Relaxed crystal structures

SrCaTc2O6 (Pmc21), relaxed in r2SCAN:
{"group": "Pmc2_1", "cell": {"a": 7.835, "b": 5.508, "c": 5.565}, "sites": [["Ca", "2a", 0, 0.7425, 0.04], ["Sr", "2b", 0.5, 0.7569, 0.963], ["Tc", "4c", 0.2458, 0.2487, -0.005], ["O", "2a", 0, 0.833, 0.4725], ["O", "2b", 0.5, 0.6894, 0.5033], ["O", "4c", 0.2048, 0.4593, 0.2849], ["O", "4c", 0.2793, 0.0389, 0.7075]]}

SrCaTc2O6 (Pmn21), relaxed in r2SCAN:
{"group": "Pmn2_1", "cell": {"a": 7.824, "b": 5.569, "c": 5.513}, "sites": [["Ca", "2a", 0, 0.7951, 0.992], ["Sr", "2a", 0, 0.2801, 0.5073], ["Tc", "4b", 0.2498, 0.7491, 0.5023], ["O", "2a", 0, 0.2295, 0.0641], ["O", "2a", 0, 0.7387, 0.4187], ["O", "4b", 0.2157, 0.031, 0.7203], ["O", "4b", 0.2083, 0.5429, 0.7967]]}

BaCaTc2O6 (Pmn21), relaxed in r2SCAN:
{"group": "Pmn2_1", "cell": {"a": 7.91, "b": 5.632, "c": 5.606}, "sites": [["Ca", "2a", 0, 0.7847, 0.995], ["Ba", "2a", 0, 0.2582, 0.5075], ["Tc", "4b", 0.2498, 0.748, 0.5075], ["O", "2a", 0, 0.2325, 0.0449], ["O", "2a", 0, 0.7459, 0.4308], ["O", "4b", 0.2249, 0.0075, 0.75], ["O", "4b", 0.2137, 0.5299, 0.7885]]}

CaPbTc2O6 (Pmn21), relaxed in r2SCAN:
{"group": "Pmn2_1", "cell": {"a": 7.855, "b": 5.585, "c": 5.545}, "sites": [["Ca", "2a", 0, 0.7946, 0.993], ["Pb", "2a", 0, 0.2726, 0.5077], ["Tc", "4b", 0.2493, 0.7477, 0.5038], ["O", "2a", 0, 0.2294, 0.0653], ["O", "2a", 0, 0.7404, 0.4191], ["O", "4b", 0.2163, 0.0276, 0.7256], ["O", "4b", 0.2073, 0.5413, 0.7964]]}

SrCaRe2O6 (Pmn21), relaxed in r2SCAN:
{"group": "Pmn2_1", "cell": {"a": 7.849, "b": 5.589, "c": 5.528}, "sites": [["Ca", "2a", 0, 0.7947, 0.993], ["Sr", "2a", 0, 0.2812, 0.5089], ["Re", "4b", 0.2498, 0.7495, 0.5039], ["O", "2a", 0, 0.2286, 0.0669], ["O", "2a", 0, 0.7383, 0.4186], ["O", "4b", 0.2148, 0.031, 0.7217], ["O", "4b", 0.2079, 0.5426, 0.7981]]}

SrCaRe2O6 (P21/m), relaxed in r2SCAN:
{"group": "P2_1/m", "cell": {"a": 5.573, "b": 7.862, "c": 5.534, "beta": 89.92}, "sites": [["Ca", "2e", 0.0383, 0.25, 0.993], ["Sr", "2e", 0.5315, 0.25, 0.505], ["Re", "2c", 0, 0, 0.5], ["Re", "2b", 0.5, 0, 0], ["O", "2e", 0.4657, 0.25, 0.0589], ["O", "2e", 1.003, 0.25, 0.4174], ["O", "4f", 0.2848, 0.0284, 0.7141], ["O", "4f", 0.7925, 0.0446, 0.7933]]}

CaThMo2O6 (Pmn21), relaxed in r2SCAN:
{"group": "Pmn2_1", "cell": {"a": 7.887, "b": 5.835, "c": 5.489}, "sites": [["Ca", "2a", 0, 0.8155, 0.986], ["Th", "2a", 0, 0.3182, 0.5218], ["Mo", "4b", 0.2494, 0.7521, 0.5041], ["O", "2a", 0, 0.1993, 0.1232], ["O", "2a", 0, 0.7033, 0.3873], ["O", "4b", 0.1914, 0.0553, 0.6913], ["O", "4b", 0.1951, 0.5508, 0.8123]]}
